Relaxed structures from a DFT study of gaseous SnH(OH)3; name: hydridotrihydroxotin

They can include metastable forms and fragments. An ion may have rearranged or come apart. Learned potentials proposed many of the starting structures.

The neutral form of SnH(OH)3 (4 H, 3 O and 1 Sn atoms, singlet), relaxed in ωB97X-D3(BJ):
8
pbc="F F F"
Sn -0.062 -0.556 -0.162
H -0.248 -2.162 -0.636
O -0.511 0.689 -1.597
H 0.185 1.333 -1.756
O -1.201 -0.098 1.355
H -1.749 0.673 1.182
O 1.771 -0.155 0.378
H 1.815 0.276 1.236

The cation of SnH(OH)3 (4 H, 3 O and 1 Sn atoms, charge +1, doublet), relaxed in ωB97X-D3(BJ):
8
pbc="F F F"
Sn 0.169 -0.653 -0.028
H -0.231 -2.24 -0.345
O -0.66 0.684 -1.283
H -0.332 1.597 -1.2
O -1.176 0.541 0.881
H -2.121 0.403 0.697
O 1.796 0.119 0.553
H 2.555 -0.451 0.724

The anion of SnH(OH)3 (4 H, 3 O and 1 Sn atoms, charge -1, doublet), relaxed in ωB97X-D3(BJ):
8
pbc="F F F"
Sn 0.108 -0.783 -0.103
H -0.671 -2.282 -0.786
O -0.085 0.259 -1.823
H 0.332 1.105 -1.632
O -1.493 -0.314 1.037
H -1.22 0.48 1.507
O 1.093 0.913 0.721
H 1.936 0.622 1.08
